Relaxed structures from a DFT study of these cases:
- MoCl5 adsorbed on a full inhibitor layer of phenylphosphonic acid (bound by PhPO3H2 + OH* → PC6H6O3* + H2O; 3.4 per nm²) on amorphous SiO2 with 4.1 OH per nm²
- the reaction [C6H5O3P]H* + MoCl5 → [C6H5O3P]MoCl4* + HCl at a full inhibitor layer of phenylphosphonic acid (bound by PhPO3H2 + OH* → PC6H6O3* + H2O; 3.4 per nm²) on amorphous SiO2 with 4.1 OH per nm²
- the reaction O-H* + MoCl5 → O-MoCl4* + HCl at a full inhibitor layer of phenylphosphonic acid (bound by PhPO3H2 + OH* → PC6H6O3* + H2O; 3.4 per nm²) on amorphous SiO2 with 4.1 OH per nm²
- MoCl5 adsorbed on a full inhibitor layer of phenylphosphonic acid (bound by PhPO3H2 + OH* → PC6H6O3* + H2O; 3.4 per nm²), less one molecule per cell, on amorphous SiO2 with 4.1 OH per nm²
- the reaction [C6H5O3P]H* + MoCl5 → [C6H5O3P]MoCl4* + HCl at a full inhibitor layer of phenylphosphonic acid (bound by PhPO3H2 + OH* → PC6H6O3* + H2O; 3.4 per nm²), less one molecule per cell, on amorphous SiO2 with 4.1 OH per nm²
- the reaction O-H* + MoCl5 → O-MoCl4* + HCl at a full inhibitor layer of phenylphosphonic acid (bound by PhPO3H2 + OH* → PC6H6O3* + H2O; 3.4 per nm²), less one molecule per cell, on amorphous SiO2 with 4.1 OH per nm²

They can include metastable forms and reference structures, such as a clean host or a free molecule. Learned potentials proposed many of the starting structures, and made any amorphous part.

A slab (C30Cl5H37MoO70P5Si29, net moment 1 μB), relaxed in r2SCAN+rVV10 with the first 34 atoms held:
177
Lattice="12.0481 0 0 -0.1842 12.0409 0 0 0 32.5" pbc="T T F"
H 6.495 8.504 6
H 1.397 2.37 6.221
H 5.891 4.253 6.189
H 11.44 11.547 6.236
O 0.269 11.591 6.618
O 0.771 2.226 6.933
O 8.161 3.645 7.092
H 10.633 4.226 7.212
Si 6.606 3.958 7.436
Si 6.571 8.685 7.449
Si 0.771 0.764 7.654
O 7.192 10.182 7.744
H 2.94 4.14 7.884
Si 9.444 3.98 8.027
O 5.941 2.668 8.148
O 7.549 7.546 8.092
O 5.076 8.57 8.086
O 2.237 0.405 8.21
O 6.488 5.182 8.481
O 9.145 0.083 8.704
O 11.695 0.874 8.784
O 9.067 5.368 8.81
O 3.884 10.753 8.875
O 9.703 2.679 8.951
Si 7.654 6.183 8.968
Si 7.948 10.878 9.001
Si 3.326 0.06 9.347
Si 10.2 1.178 9.301
Si 4.285 9.267 9.312
O 8.806 9.659 9.647
O 2.968 8.441 9.835
O 6.863 11.426 10.101
O 5.329 9.28 10.562
O 2.308 11.819 10.685
Si 2.999 4.305 9.329
O 3.005 5.896 9.498
O 4.472 1.161 9.663
Si 5.352 2.518 9.657
O 4.361 3.738 9.993
O 1.769 3.603 10.117
O 7.333 6.443 10.526
Si 2.846 7.036 10.601
O 6.531 2.641 10.772
O 10.348 1.099 10.904
Si 9.188 9.479 11.219
O 1.404 6.821 11.319
O 10.655 10.06 11.475
Si 1.285 3.337 11.642
O 11.72 3.29 11.563
O 4.127 7.055 11.611
O 9.051 3.173 11.745
O 9.04 7.96 11.733
Si 7.106 11.487 11.719
Si 10.457 2.359 11.931
Si 4.996 8.405 11.928
O 7.939 0.875 12.038
Si 7.614 2.452 11.958
Si 7.701 7.07 11.965
Si 1.981 0.32 12.107
O 8.157 10.346 12.105
O 1.957 1.947 12.171
O 0.293 11.868 12.326
O 6.444 7.965 12.486
O 1.716 4.589 12.601
Si 1.203 6.123 12.781
Si 11.418 10.635 12.771
O 5.9 11.327 12.801
O 4.045 9.308 12.871
H 4.184 3.116 12.955
O 8.005 5.924 13.051
O 0.298 9.39 13.216
O 2.73 11.664 13.231
O 10.749 1.798 13.412
O 7.081 2.837 13.439
H 5.55 5.077 13.537
O 11.77 6.067 13.453
O 1.949 7.205 13.752
Si 3.357 10.33 13.915
O 10.396 11.246 13.896
C 4.123 3.535 13.953
C 4.886 4.644 14.276
Si 1.143 8.528 14.296
Si 5.862 11.429 14.439
Si 10.26 0.696 14.481
O 9.279 4.134 14.513
Si 8.6 5.6 14.519
H 2.741 2.054 14.678
O 8.715 1.073 14.778
Si 7.364 1.973 14.783
O 2.277 9.538 14.816
O 6.156 0.907 14.919
C 3.31 2.945 14.915
Si 11.327 6.574 14.949
O 9.737 6.688 14.934
O 4.459 10.857 14.958
O 7.011 10.526 15.128
O 5.92 7.598 15.25
O 0.024 7.969 15.322
H 6.766 8.104 15.347
H 9.716 3.916 15.372
C 4.845 5.16 15.572
O 7.452 5.685 15.655
O 11.107 0.891 15.854
O 7.239 2.895 16.119
O 11.86 5.545 16.106
O 8.246 8.658 16.143
C 3.224 3.492 16.186
P 6.071 6.302 16.153
P 7.77 10.022 16.428
C 3.983 4.605 16.515
O 8.91 11.069 16.663
H 1.961 11.487 16.663
H 2.602 3.022 16.929
O 10.288 3.808 16.935
H 5.065 9.058 17.038
H 8.529 11.938 16.979
P 11.755 0.824 17.284
H 2.804 9.263 17.285
C 1.345 10.819 17.255
O 0.865 1.757 17.359
P 11.363 4.768 17.384
H 9.092 6.605 17.351
H 3.957 5.017 17.514
P 7.436 2.524 17.647
O 6.047 6.501 17.607
C 1.83 9.575 17.633
H 5.43 0.448 17.748
O 8.216 1.237 17.721
H 0.692 3.098 17.735
C 0.069 11.215 17.651
H 9.055 3.865 17.805
C 5.477 9.512 17.929
C 6.729 10.131 17.882
O 0.551 4.109 18.009
H 9.696 1.27 18.083
O 10.666 1.15 18.344
C 5.082 1.294 18.33
O 8.163 3.729 18.282
C 9.512 6.566 18.347
C 1.066 8.737 18.433
C 5.873 2.44 18.459
C 11.347 10.366 18.451
C 10.689 5.859 18.619
H 1.451 7.767 18.73
H 3.221 0.366 18.843
C 11.85 9.137 18.847
H 10.369 10.678 18.787
C 3.846 1.245 18.953
H 7.911 7.726 19.146
C 4.783 9.444 19.13
C 7.265 10.674 19.058
H 8.239 11.143 19.054
C 5.436 3.526 19.222
H 3.83 8.936 19.174
H 6.043 4.42 19.291
C 8.84 7.218 19.372
H 11.255 8.498 19.483
C 3.404 2.33 19.704
C 4.199 3.459 19.848
C 11.197 5.827 19.922
H 0.049 5.266 20.135
H 2.43 2.301 20.176
C 6.552 10.627 20.245
C 5.31 10.008 20.283
H 3.847 4.299 20.435
C 9.343 7.176 20.668
Cl 0.809 0.255 20.842
Cl 9.68 2.774 20.931
C 10.523 6.49 20.941
H 6.973 11.072 21.138
H 4.755 9.958 21.213
H 8.812 7.68 21.468
Cl 9.646 11.633 21.619
Mo 11.223 1.436 21.799
H 10.918 6.458 21.95
Cl 0.628 3.238 22.029
Cl 11.116 1.278 24.023

A slab (C30Cl5H37MoO70P5Si29, net moment 1 μB), relaxed in r2SCAN+rVV10 with the first 34 atoms held:
177
Lattice="12.0481 0 0 -0.1842 12.0409 0 0 0 32.5" pbc="T T F"
H 6.495 8.504 6
H 1.397 2.37 6.221
H 5.891 4.253 6.189
H 11.44 11.547 6.236
O 0.269 11.591 6.618
O 0.771 2.226 6.933
O 8.161 3.645 7.092
H 10.633 4.226 7.212
Si 6.606 3.958 7.436
Si 6.571 8.685 7.449
Si 0.771 0.764 7.654
O 7.192 10.182 7.744
H 2.94 4.14 7.884
Si 9.444 3.98 8.027
O 5.941 2.668 8.148
O 7.549 7.546 8.092
O 5.076 8.57 8.086
O 2.237 0.405 8.21
O 6.488 5.182 8.481
O 9.145 0.083 8.704
O 11.695 0.874 8.784
O 9.067 5.368 8.81
O 3.884 10.753 8.875
O 9.703 2.679 8.951
Si 7.654 6.183 8.968
Si 7.948 10.878 9.001
Si 3.326 0.06 9.347
Si 10.2 1.178 9.301
Si 4.285 9.267 9.312
O 8.806 9.659 9.647
O 2.968 8.441 9.835
O 6.863 11.426 10.101
O 5.329 9.28 10.562
O 2.308 11.819 10.685
Si 2.993 4.306 9.326
O 3.02 5.897 9.489
O 4.476 1.157 9.663
Si 5.35 2.518 9.658
O 4.348 3.73 9.993
O 1.751 3.622 10.11
O 7.303 6.471 10.514
Si 2.848 7.034 10.592
O 6.519 2.65 10.784
O 10.323 1.078 10.906
Si 9.203 9.473 11.212
O 1.401 6.826 11.293
O 10.683 10.018 11.462
Si 1.261 3.336 11.63
O 11.701 3.258 11.552
O 4.124 7.055 11.61
O 9.043 3.153 11.74
O 9.019 7.962 11.733
Si 7.114 11.476 11.719
Si 10.443 2.332 11.945
Si 4.982 8.412 11.93
Si 7.599 2.46 11.975
Si 7.676 7.079 11.957
Si 1.967 0.322 12.1
O 7.892 0.877 12.073
O 1.958 1.952 12.146
O 8.197 10.366 12.098
O 0.269 11.894 12.295
O 6.419 7.96 12.52
O 1.66 4.595 12.593
H 4.172 3.493 12.745
Si 1.168 6.138 12.751
Si 11.424 10.641 12.751
O 5.926 11.242 12.808
O 4.015 9.305 12.869
O 7.977 5.905 13.005
O 0.364 9.442 13.198
O 2.69 11.651 13.242
O 10.745 1.776 13.429
O 11.717 6.134 13.372
O 7.1 2.867 13.464
H 5.54 5.345 13.596
O 1.928 7.198 13.739
C 4.138 3.742 13.799
Si 3.343 10.329 13.925
O 10.377 11.228 13.863
H 2.781 2.158 14.327
C 4.902 4.792 14.274
Si 1.147 8.535 14.285
O 9.369 4.163 14.404
Si 8.637 5.584 14.444
Si 5.884 11.4 14.437
Si 10.267 0.669 14.502
C 3.359 2.999 14.68
O 8.729 1.075 14.819
Si 7.377 1.973 14.792
O 6.17 0.898 14.851
Si 11.284 6.61 14.883
O 9.69 6.76 14.858
O 2.298 9.509 14.856
O 4.464 10.858 14.945
O 7.017 10.539 15.216
H 9.825 3.876 15.262
O -0.015 8 15.272
C 4.915 5.074 15.643
O 7.507 5.608 15.598
O 11.111 0.71 15.882
O 5.981 7.546 15.881
C 3.319 3.323 16.024
O 11.821 5.571 16.008
O 7.197 2.873 16.137
H 6.846 8.056 16.087
P 6.199 6.071 16.329
C 4.107 4.35 16.513
O 8.129 8.762 16.521
H 1.53 10.848 16.548
O 10.476 3.539 16.58
P 7.655 10.162 16.621
H 2.72 2.731 16.693
H 5.244 0.826 16.937
O 8.81 11.176 16.874
H 4.805 9.411 17.057
H 8.691 0.041 17.176
O 1.026 1.56 17.168
P 11.406 4.554 17.151
P 11.807 0.791 17.292
H 9.487 6.805 17.256
H 2.028 8.592 17.411
C 0.941 10.439 17.358
H 0.852 3.001 17.476
H 4.15 4.542 17.577
P 7.418 2.627 17.689
O 0.689 3.994 17.7
O 6.364 5.851 17.796
C 4.98 1.319 17.862
O 8.383 1.491 17.865
C 1.232 9.177 17.859
C 5.19 9.899 17.943
C -0.104 11.184 17.896
H 3.09 0.325 17.997
C 6.494 10.408 17.963
H 9.881 1.596 18.094
H 7.309 4.768 18.14
O 10.84 1.397 18.336
O 7.925 3.941 18.301
C 9.741 6.482 18.258
C 5.835 2.266 18.424
C 3.761 1.038 18.456
C 10.702 5.497 18.489
C 0.508 8.669 18.931
H 3.373 9.651 19.048
C 11.22 10.671 18.976
H 8.309 7.807 19.127
C 4.388 10.027 19.067
C 6.978 11.006 19.134
H 7.99 11.383 19.175
Cl 3.495 6.439 19.33
C 9.071 7.063 19.325
H 0.729 7.683 19.325
H 10.426 11.261 19.414
C 11.536 9.426 19.497
C 3.381 1.703 19.614
C 5.464 2.917 19.605
C 11.006 5.118 19.8
H 6.126 3.652 20.049
H 11.753 4.355 19.978
H 2.414 1.5 20.059
C 4.237 2.631 20.194
C 4.864 10.657 20.212
C 6.163 11.138 20.248
H 10.978 9.033 20.337
C 9.368 6.677 20.628
C 10.346 5.717 20.865
H 3.942 3.137 21.103
H 4.22 10.765 21.075
H 6.546 11.621 21.138
Cl 5.811 7.683 21.225
Mo 3.829 6.556 21.51
H 8.838 7.128 21.459
H 10.59 5.426 21.879
Cl 1.879 5.384 21.954
Cl 2.898 8.384 22.406
Cl 4.936 5.077 22.798

A slab (C30Cl5H37MoO70P5Si29, net moment 1 μB), relaxed in r2SCAN+rVV10 with the first 34 atoms held:
177
Lattice="12.0481 0 0 -0.1842 12.0409 0 0 0 32.5" pbc="T T F"
H 6.495 8.504 6
H 1.397 2.37 6.221
H 5.891 4.253 6.189
H 11.44 11.547 6.236
O 0.269 11.591 6.618
O 0.771 2.226 6.933
O 8.161 3.645 7.092
H 10.633 4.226 7.212
Si 6.606 3.958 7.436
Si 6.571 8.685 7.449
Si 0.771 0.764 7.654
O 7.192 10.182 7.744
H 2.94 4.14 7.884
Si 9.444 3.98 8.027
O 5.941 2.668 8.148
O 7.549 7.546 8.092
O 5.076 8.57 8.086
O 2.237 0.405 8.21
O 6.488 5.182 8.481
O 9.145 0.083 8.704
O 11.695 0.874 8.784
O 9.067 5.368 8.81
O 3.884 10.753 8.875
O 9.703 2.679 8.951
Si 7.654 6.183 8.968
Si 7.948 10.878 9.001
Si 3.326 0.06 9.347
Si 10.2 1.178 9.301
Si 4.285 9.267 9.312
O 8.806 9.659 9.647
O 2.968 8.441 9.835
O 6.863 11.426 10.101
O 5.329 9.28 10.562
O 2.308 11.819 10.685
Si 3 4.306 9.328
O 3.01 5.897 9.496
O 4.473 1.16 9.663
Si 5.352 2.518 9.657
O 4.36 3.736 9.993
O 1.768 3.607 10.118
O 7.333 6.443 10.526
Si 2.847 7.036 10.599
O 6.53 2.64 10.774
O 10.347 1.098 10.904
Si 9.189 9.478 11.218
O 1.405 6.82 11.316
O 10.656 10.059 11.472
Si 1.284 3.338 11.642
O 11.718 3.289 11.563
O 4.128 7.055 11.611
O 9.05 3.172 11.746
O 9.04 7.96 11.734
Si 7.106 11.486 11.719
Si 10.457 2.358 11.932
Si 4.996 8.405 11.928
O 7.938 0.874 12.04
Si 7.613 2.451 11.96
Si 7.701 7.07 11.965
Si 1.981 0.32 12.107
O 8.158 10.346 12.105
O 1.957 1.948 12.17
O 0.293 11.87 12.326
O 6.444 7.965 12.487
O 1.712 4.589 12.603
Si 1.201 6.124 12.778
Si 11.419 10.635 12.768
O 5.901 11.324 12.802
H 4.171 3.138 12.937
O 4.044 9.309 12.871
O 8.003 5.924 13.051
O 0.3 9.391 13.212
O 2.73 11.665 13.231
O 10.75 1.797 13.413
O 7.082 2.836 13.443
O 11.765 6.075 13.444
H 5.53 5.102 13.527
O 1.947 7.205 13.75
C 4.122 3.542 13.941
Si 3.356 10.331 13.915
O 10.395 11.244 13.893
C 4.88 4.653 14.269
Si 1.143 8.53 14.294
Si 5.864 11.425 14.44
Si 10.263 0.694 14.481
O 9.282 4.134 14.509
Si 8.601 5.598 14.518
H 2.764 2.037 14.664
O 8.719 1.073 14.783
Si 7.366 1.97 14.785
O 2.277 9.538 14.816
O 6.16 0.903 14.921
C 3.327 2.931 14.906
Si 11.326 6.577 14.942
O 9.736 6.688 14.932
O 4.459 10.855 14.959
O 7.012 10.522 15.128
O 5.923 7.59 15.255
O 0.021 7.972 15.319
H 9.724 3.914 15.365
H 6.769 8.097 15.354
C 4.85 5.151 15.573
O 7.456 5.678 15.658
O 11.116 0.88 15.852
O 7.24 2.891 16.123
O 11.866 5.544 16.092
O 8.245 8.653 16.144
C 3.254 3.459 16.186
P 6.075 6.294 16.156
P 7.771 10.018 16.429
C 4.007 4.575 16.519
O 8.913 11.063 16.664
H 1.972 11.479 16.672
H 2.647 2.973 16.931
O 10.305 3.799 16.924
H 5.068 9.049 17.04
H 8.533 11.932 16.979
P 11.765 0.819 17.282
H 9.117 6.614 17.343
H 2.807 9.252 17.291
C 1.353 10.813 17.262
O 0.877 1.749 17.352
P 11.379 4.761 17.369
H 3.989 4.975 17.523
O 6.052 6.488 17.61
C 1.835 9.567 17.64
O 8.221 1.231 17.722
P 7.446 2.521 17.65
H 0.71 3.091 17.717
C 0.077 11.211 17.656
H 5.438 0.448 17.783
H 9.071 3.858 17.797
C 5.481 9.502 17.932
C 6.731 10.125 17.884
O 0.572 4.105 17.986
H 9.707 1.268 18.079
O 10.676 1.151 18.34
O 8.181 3.725 18.278
C 9.532 6.56 18.341
C 5.096 1.298 18.362
C 1.067 8.731 18.438
C 5.889 2.444 18.475
C 11.353 10.364 18.456
C 10.706 5.848 18.609
H 1.449 7.759 18.734
H 10.375 10.679 18.791
H 3.238 0.376 18.897
C 11.853 9.135 18.853
C 3.864 1.255 18.996
H 7.93 7.716 19.146
C 4.791 9.426 19.135
C 7.268 10.666 19.059
H 8.239 11.14 19.054
C 5.46 3.535 19.235
H 3.84 8.914 19.179
H 6.068 4.43 19.291
C 8.857 7.202 19.37
H 11.256 8.497 19.489
C 3.431 2.345 19.744
C 4.229 3.474 19.872
C 11.208 5.8 19.914
H 0.059 5.235 20.124
H 2.461 2.32 20.224
C 6.559 10.613 20.249
C 5.32 9.987 20.289
H 3.883 4.319 20.456
C 9.353 7.142 20.669
Cl 0.804 0.281 20.853
Cl 9.686 2.785 20.927
C 10.531 6.452 20.938
H 6.98 11.056 21.142
H 4.769 9.93 21.22
H 8.819 7.636 21.473
Cl 9.645 11.642 21.619
Mo 11.214 1.449 21.818
H 10.921 6.406 21.948
Cl 0.619 3.246 22.081
Cl 11.088 1.272 24.041

A slab (C30H37O70P5Si29), relaxed in r2SCAN+rVV10 with the first 34 atoms held:
171
Lattice="12.0481 0 0 -0.1842 12.0409 0 0 0 30" pbc="T T F"
H 6.495 8.504 6
H 1.397 2.37 6.221
H 5.891 4.253 6.189
H 11.44 11.547 6.236
O 0.269 11.591 6.618
O 0.771 2.226 6.933
O 8.161 3.645 7.092
H 10.633 4.226 7.212
Si 6.606 3.958 7.436
Si 6.571 8.685 7.449
Si 0.771 0.764 7.654
O 7.192 10.182 7.744
H 2.94 4.14 7.884
Si 9.444 3.98 8.027
O 5.941 2.668 8.148
O 7.549 7.546 8.092
O 5.076 8.57 8.086
O 2.237 0.405 8.21
O 6.488 5.182 8.481
O 9.145 0.083 8.704
O 11.695 0.874 8.784
O 9.067 5.368 8.81
O 3.884 10.753 8.875
O 9.703 2.679 8.951
Si 7.654 6.183 8.968
Si 7.948 10.878 9.001
Si 3.326 0.06 9.346
Si 10.2 1.178 9.301
Si 4.285 9.267 9.312
O 8.806 9.659 9.647
O 2.968 8.441 9.835
O 6.863 11.426 10.101
O 5.329 9.28 10.562
O 2.308 11.819 10.685
Si 3.001 4.306 9.328
O 3.012 5.897 9.496
O 4.473 1.16 9.664
Si 5.353 2.517 9.657
O 4.361 3.737 9.994
O 1.77 3.606 10.117
O 7.331 6.444 10.526
Si 2.847 7.036 10.599
O 6.531 2.639 10.774
O 10.346 1.099 10.904
Si 9.188 9.477 11.218
O 1.404 6.818 11.315
O 10.656 10.056 11.472
Si 1.284 3.338 11.641
O 11.719 3.29 11.559
O 4.127 7.056 11.612
O 9.05 3.173 11.747
O 9.037 7.959 11.734
Si 7.107 11.487 11.719
Si 10.458 2.36 11.931
Si 4.995 8.406 11.929
O 7.938 0.875 12.042
Si 7.613 2.453 11.961
Si 7.698 7.069 11.965
Si 1.98 0.32 12.107
O 8.158 10.346 12.105
O 1.957 1.948 12.17
O 0.292 11.868 12.324
O 6.443 7.965 12.488
O 1.714 4.589 12.602
Si 1.201 6.124 12.777
Si 11.416 10.636 12.768
O 5.9 11.327 12.801
O 4.045 9.311 12.872
H 4.164 3.132 12.951
O 7.996 5.921 13.049
O 0.296 9.393 13.22
O 2.728 11.664 13.232
O 10.753 1.801 13.412
O 7.08 2.84 13.443
O 11.766 6.071 13.445
H 5.524 5.098 13.533
O 1.947 7.207 13.748
Si 3.356 10.332 13.916
O 10.389 11.248 13.886
C 4.115 3.54 13.954
C 4.874 4.652 14.277
Si 1.142 8.529 14.296
Si 5.863 11.431 14.438
Si 10.266 0.698 14.48
O 9.27 4.135 14.52
Si 8.594 5.601 14.518
H 2.755 2.04 14.683
O 8.724 1.083 14.785
Si 7.368 1.977 14.787
O 2.278 9.537 14.816
O 6.162 0.909 14.918
C 3.321 2.932 14.922
Si 11.322 6.574 14.941
O 9.732 6.691 14.921
O 4.459 10.859 14.958
O 7.011 10.53 15.129
O 5.906 7.599 15.256
O 0.023 7.966 15.321
H 6.755 8.102 15.336
H 9.702 3.919 15.383
C 4.845 5.155 15.579
O 7.449 5.694 15.657
O 11.128 0.873 15.846
O 7.235 2.896 16.128
O 11.845 5.54 16.095
O 8.254 8.648 16.11
C 3.251 3.464 16.201
P 6.067 6.303 16.157
P 7.793 10.014 16.408
C 4.004 4.581 16.528
O 8.942 11.054 16.633
H 1.978 11.508 16.658
H 2.645 2.981 16.948
O 10.271 3.812 16.943
H 8.559 11.922 16.949
H 5.087 9.08 17.069
P 11.762 0.833 17.285
O 0.865 1.776 17.349
H 9.114 6.638 17.328
H 2.841 9.292 17.284
C 1.373 10.841 17.262
P 11.353 4.768 17.379
H 3.989 4.986 17.53
P 7.424 2.49 17.65
O 6.044 6.501 17.611
C 1.868 9.601 17.639
O 8.2 1.201 17.698
H 0.69 3.1 17.721
C 0.101 11.236 17.675
H 5.479 0.366 17.757
H 9.029 3.843 17.846
C 6.786 10.117 17.887
O 0.545 4.116 17.998
C 5.527 9.514 17.957
H 9.698 1.269 18.058
C 5.103 1.202 18.334
O 10.661 1.155 18.328
O 8.144 3.681 18.32
C 9.522 6.59 18.329
C 1.113 8.76 18.444
C 5.855 2.374 18.454
C 11.395 10.387 18.487
C 10.686 5.868 18.611
H 1.501 7.788 18.732
H 10.418 10.698 18.828
H 3.283 0.204 18.865
C 11.901 9.157 18.872
C 3.871 1.108 18.964
H 8.333 11.101 19.023
H 7.921 7.76 19.115
C 7.359 10.637 19.054
C 5.379 3.446 19.213
H 3.899 8.951 19.23
C 4.863 9.438 19.174
H 5.955 4.36 19.279
C 8.844 7.244 19.348
H 11.312 8.512 19.508
C 3.392 2.177 19.714
C 4.145 3.337 19.843
C 11.176 5.822 19.92
H 0.018 5.245 20.138
H 2.421 2.105 20.19
C 5.433 9.969 20.323
C 6.682 10.573 20.261
H 3.768 4.17 20.423
C 9.332 7.191 20.649
C 10.501 6.491 20.932
H 7.133 10.995 21.151
H 4.903 9.908 21.266
H 8.795 7.694 21.446
H 10.88 6.452 21.946

A slab (C30H37O70P5Si29), relaxed in r2SCAN+rVV10 with the first 34 atoms held:
171
Lattice="12.0481 0 0 -0.1842 12.0409 0 0 0 30" pbc="T T F"
H 6.495 8.504 6
H 1.397 2.37 6.221
H 5.891 4.253 6.189
H 11.44 11.547 6.236
O 0.269 11.591 6.618
O 0.771 2.226 6.933
O 8.161 3.645 7.092
H 10.633 4.226 7.212
Si 6.606 3.958 7.436
Si 6.571 8.685 7.449
Si 0.771 0.764 7.654
O 7.192 10.182 7.744
H 2.94 4.14 7.884
Si 9.444 3.98 8.027
O 5.941 2.668 8.148
O 7.549 7.546 8.092
O 5.076 8.57 8.086
O 2.237 0.405 8.21
O 6.488 5.182 8.481
O 9.145 0.083 8.704
O 11.695 0.874 8.784
O 9.067 5.368 8.81
O 3.884 10.753 8.875
O 9.703 2.679 8.951
Si 7.654 6.183 8.968
Si 7.948 10.878 9.001
Si 3.326 0.06 9.346
Si 10.2 1.178 9.301
Si 4.285 9.267 9.312
O 8.806 9.659 9.647
O 2.968 8.441 9.835
O 6.863 11.426 10.101
O 5.329 9.28 10.562
O 2.308 11.819 10.685
Si 2.995 4.302 9.328
O 3.005 5.893 9.493
O 4.473 1.159 9.664
Si 5.351 2.518 9.657
O 4.356 3.735 9.994
O 1.764 3.6 10.115
O 7.303 6.472 10.511
Si 2.844 7.034 10.594
O 6.525 2.644 10.778
O 10.331 1.083 10.906
Si 9.202 9.476 11.213
O 1.4 6.825 11.306
O 10.678 10.031 11.467
Si 1.278 3.329 11.639
O 11.716 3.261 11.561
O 4.126 7.051 11.605
O 9.049 3.156 11.735
O 9.025 7.962 11.73
Si 7.113 11.479 11.719
Si 10.451 2.339 11.942
Si 4.988 8.405 11.927
Si 7.606 2.46 11.967
Si 7.683 7.077 11.953
Si 1.977 0.317 12.108
O 7.902 0.877 12.071
O 8.188 10.36 12.1
O 1.969 1.947 12.174
O 0.281 11.884 12.317
O 6.425 7.954 12.517
O 1.692 4.59 12.592
Si 1.185 6.127 12.764
Si 11.417 10.641 12.764
O 5.922 11.257 12.807
H 4.117 3.328 12.918
O 4.028 9.298 12.871
O 7.993 5.894 12.989
O 0.333 9.424 13.22
O 2.712 11.648 13.239
O 10.744 1.78 13.425
O 11.744 6.093 13.411
O 7.097 2.871 13.452
H 5.549 5.2 13.61
O 1.938 7.2 13.742
C 4.089 3.671 13.945
Si 3.353 10.321 13.922
O 10.366 11.236 13.87
C 4.887 4.733 14.329
Si 1.145 8.528 14.293
O 9.386 4.154 14.401
Si 8.651 5.574 14.428
Si 5.878 11.413 14.436
Si 10.259 0.681 14.5
H 2.689 2.172 14.599
O 8.722 1.093 14.819
Si 7.365 1.984 14.786
O 9.698 6.753 14.846
O 2.296 9.511 14.842
O 6.156 0.911 14.853
C 3.288 3.028 14.883
Si 11.291 6.589 14.909
O 4.47 10.847 14.952
O 7.024 10.567 15.212
H 9.809 3.865 15.272
O 0.004 7.973 15.295
O 7.508 5.584 15.568
C 4.899 5.14 15.666
O 6.061 7.589 15.77
O 11.121 0.746 15.867
H 6.931 8.086 15.973
O 7.176 2.893 16.121
O 11.775 5.561 16.069
C 3.257 3.471 16.196
P 6.224 6.127 16.286
O 8.212 8.806 16.459
O 10.41 3.535 16.63
C 4.06 4.527 16.593
P 7.692 10.186 16.598
H 1.696 11.053 16.559
H 2.655 2.95 16.918
O 8.812 11.235 16.863
H 5.301 0.682 17.063
H 4.903 9.278 17.071
H 8.667 0.09 17.172
O 0.988 1.61 17.217
P 11.319 4.564 17.214
H 9.512 6.921 17.23
P 11.799 0.786 17.287
H 2.302 8.776 17.293
C 1.09 10.542 17.296
H 0.764 3.022 17.574
H 4.09 4.833 17.631
P 7.376 2.658 17.676
C 1.441 9.27 17.727
O 0.571 4.004 17.83
O 6.394 5.965 17.759
C -0.043 11.168 17.81
C 4.997 1.249 17.932
O 8.336 1.522 17.873
C 5.287 9.742 17.971
C 6.549 10.345 17.97
H 9.857 1.572 18.09
H 7.28 4.823 18.105
H 3.171 0.157 18.166
C 9.669 6.558 18.237
O 10.788 1.291 18.346
O 7.869 3.981 18.282
C 5.791 2.295 18.405
C 3.793 0.955 18.549
C 10.564 5.524 18.513
C 0.687 8.631 18.702
C 11.249 10.522 18.791
H 0.96 7.636 19.037
H 8.229 7.921 19.028
H 3.556 9.261 19.135
C 4.531 9.727 19.135
C 11.623 9.265 19.243
C 7.031 10.925 19.151
H 10.38 11.015 19.206
H 8.004 11.393 19.172
C 8.937 7.137 19.265
C 5.365 3.039 19.509
C 3.364 1.706 19.637
C 10.742 5.096 19.833
H 5.975 3.854 19.879
H 11.436 4.293 20.045
H 11.037 8.769 20.006
H 2.407 1.486 20.096
C 4.151 2.744 20.118
C 5.011 10.316 20.298
C 6.26 10.919 20.304
C 9.105 6.7 20.572
C 10.017 5.688 20.857
H 3.818 3.335 20.962
H 4.405 10.308 21.196
H 6.64 11.389 21.203
H 8.525 7.148 21.371
H 10.155 5.35 21.877
